Relaxed crystal structures

Ba8HfTi7O24 (I4mm), relaxed in r2SCAN+rVV10:
{"group": "I4mm", "cell": {"a": 7.992, "c": 16.247}, "sites": [["Ba", "8c", 0.2461, 0.2461, 0], ["Ba", "8c", 0.2482, 0.2482, 0.2524], ["Hf", "2a", 0, 0, 0.626], ["Ti", "2a", 0, 0, 0.1299], ["Ti", "2a", 0, 0, 0.3784], ["Ti", "2a", 0, 0, 0.8771], ["Ti", "4b", 0, 0.5, 0.1315], ["Ti", "4b", 0, 0.5, 0.3807], ["O", "2a", 0, 0, 0.245], ["O", "2a", 0, 0, 0.4934], ["O", "2a", 0, 0, 0.7512], ["O", "2a", 0, 0, 0.9942], ["O", "4b", 0, 0.5, 0.2448], ["O", "4b", 0, 0.5, 0.4931], ["O", "8d", 0.2491, 0, 0.3721], ["O", "8d", 0.249, 0, 0.1229], ["O", "8d", 0.251, 0, 0.8729], ["O", "8d", 0.258, 0, 0.6212]]}

BaY2ZnO5 (Pnma), relaxed in r2SCAN+rVV10:
{"group": "Pnma", "cell": {"a": 12.29, "b": 5.693, "c": 7.041}, "sites": [["Ba", "4c", 0.0999, 0.25, 0.077], ["Y", "4c", 0.2077, 0.25, 0.6206], ["Y", "4c", 0.4255, 0.25, 0.8999], ["Zn", "4c", 0.3493, 0.25, 0.3089], ["O", "4c", 0.3993, 0.25, 0.5743], ["O", "8d", 0.0653, 0.503, 0.6672], ["O", "8d", 0.2248, 0.4984, 0.3587]]}

LiPF6·3H2O (P63mc), relaxed in r2SCAN+rVV10:
{"group": "P6_3mc", "cell": {"a": 8.103, "c": 5.305}, "sites": [["Li", "2a", 0, 0, 1.0065], ["H", "12d", 0.0606, 0.3102, 0.2468], ["P", "2b", "1/3", "2/3", 0.8771], ["O", "6c", 0.1134, 0.8866, 0.2571], ["F", "6c", 0.2391, 0.7609, 0.7032], ["F", "6c", 0.4277, 0.5723, 0.0544]]}

Ti3Sn7O20 (Cmmm), relaxed in r2SCAN+rVV10:
{"group": "Cmmm", "cell": {"a": 6.638, "b": 6.643, "c": 15.665}, "sites": [["Ti", "2a", 0, 0, 0], ["Ti", "4l", 0, 0.5, 0.2995], ["Sn", "2c", 0.5, 0, 0.5], ["Sn", "4k", 0, 0, 0.1993], ["Sn", "4k", 0, 0, 0.3975], ["Sn", "4l", 0, 0.5, 0.0995], ["O", "4h", 0.1942, 0, 0.5], ["O", "4i", 0, 0.297, 0], ["O", "8n", 0, 0.3087, 0.2032], ["O", "8n", 0, 0.3091, 0.3955], ["O", "8o", 0.1914, 0, 0.0959], ["O", "8o", 0.2031, 0, 0.2987]]}

Y4Zr3O12 (P-1), relaxed in r2SCAN+rVV10:
{"group": "P-1", "cell": {"a": 6.307, "b": 6.357, "c": 6.526, "alpha": 99.84, "beta": 98.52, "gamma": 99.63}, "sites": [["Y", "2i", 0.3027, 0.1346, 0.6096], ["Y", "2i", 0.3873, 0.6993, 0.8656], ["Zr", "1a", 0, 0, 0], ["Zr", "2i", 0.1512, 0.603, 0.3289], ["O", "2i", 0.0234, 0.6781, 0.8848], ["O", "2i", 0.0784, 0.9137, 0.3053], ["O", "2i", 0.1714, 0.4303, 0.5742], ["O", "2i", 0.314, 0.0661, 0.9409], ["O", "2i", 0.4113, 0.8116, 0.5652], ["O", "2i", 0.4141, 0.5829, 0.1794]]}
